Relaxed structures: R-3c Ga2O3(0001) on P-3m1 BaMg2Bi2(0001)

1 cell of Ga2O3(0001) on 1 of BaMg2Bi2(0001), with [2-1-10] along [11-20]; the film is strained by −2.5% and −2.5% in the plane and +1.9% along its normal. The learned potential PET-MAD placed the film on the substrate, for up to three pairs of terminations. DFT then relaxed up to 6 Å on each side of the interface, with the rest of the substrate held and the rest of the film rigid, and the same atoms of each slab alone.

The interface (3 Ba, 6 Bi, 16 Ga, 6 Mg and 24 O atoms), relaxed in r2SCAN+rVV10:
55
Lattice="4.8605 0 0 -2.4302 4.2093 0 0 0 56" pbc="T T F"
Mg 2.427 1.406 7.611
Bi -0.001 2.807 8.163
Ba 0.003 0.004 10.463
Bi 2.43 1.403 12.666
Mg 0 2.806 13.598
Mg 2.43 1.403 15.613
Bi 0 2.806 16.545
Ba 0 0 18.73
Bi 2.43 1.403 20.915
Mg 0 2.806 21.846
Mg 2.43 1.403 23.861
Bi 0 2.806 24.793
Ba -2.424 4.208 26.971
Bi 2.439 1.403 29.003
Mg 0.029 2.791 30.648
Ga 2.46 1.388 31.575
O -0.661 1.486 32.202
O 1.505 2.844 32.206
O -0.753 4.04 32.202
Ga -2.399 4.194 33.114
Ga 0.032 2.791 33.586
O 0.775 1.275 34.496
O -1.651 2.905 34.496
O 0.972 4.192 34.496
Ga 2.462 1.388 35.362
Ga -2.398 4.194 35.916
O 1.722 0.105 36.774
O 3.944 1.386 36.775
O 1.723 2.67 36.775
Ga 0.033 2.79 37.633
Ga 2.463 1.387 38.187
O -1.448 2.791 39.05
O 0.773 4.071 39.05
O 0.772 1.508 39.05
Ga -2.398 4.193 39.915
Ga 0.033 2.79 40.466
O -0.706 1.266 41.331
O 1.722 2.912 41.331
O -0.917 4.192 41.331
Ga 2.463 1.387 42.194
Ga -2.397 4.193 42.748
O 3.202 0.105 43.611
O 0.983 1.388 43.611
O 3.204 2.668 43.611
Ga 0.032 2.79 44.478
Ga 2.462 1.387 45.018
O -0.712 1.481 45.898
O 1.54 2.8 45.898
O -0.729 4.089 45.9
Ga -2.398 4.193 46.918
Ga 0.034 2.789 47.248
O 0.717 1.324 48.192
O -1.576 2.928 48.192
O 0.959 4.114 48.192
Ga 2.464 1.387 48.386

The strained slab of R-3c Ga2O3(0001) alone (16 Ga and 24 O atoms), relaxed in r2SCAN+rVV10:
40
Lattice="4.8605 0 0 -2.4302 4.2093 0 0 0 30.24" pbc="T T F"
Ga 2.471 1.385 6.962
O -0.642 1.445 7.124
O 1.545 2.869 7.124
O -0.781 4.051 7.124
Ga -2.389 4.191 8.07
Ga 0.041 2.788 8.397
O 0.788 1.293 9.414
O -1.627 2.889 9.415
O 0.962 4.183 9.414
Ga 2.471 1.385 10.306
Ga -2.389 4.192 10.833
O 1.725 0.105 11.703
O 3.954 1.38 11.703
O 1.735 2.672 11.703
Ga 0.041 2.789 12.561
Ga 2.471 1.386 13.114
O 0.78 1.507 13.978
O -1.439 2.79 13.977
O 0.782 4.07 13.977
Ga -2.389 4.192 14.842
Ga 0.041 2.789 15.393
O -0.698 1.265 16.258
O 1.73 2.911 16.258
O -0.909 4.191 16.258
Ga 2.471 1.386 17.122
Ga -2.389 4.192 17.675
O 3.21 0.104 18.539
O 0.991 1.387 18.538
O 3.212 2.667 18.538
Ga 0.04 2.789 19.406
Ga 2.471 1.385 19.945
O -0.703 1.48 20.826
O 1.548 2.799 20.826
O -0.721 4.088 20.827
Ga -2.39 4.192 21.846
Ga 0.042 2.787 22.175
O 0.725 1.323 23.12
O -1.568 2.927 23.12
O 0.967 4.113 23.12
Ga 2.472 1.386 23.314
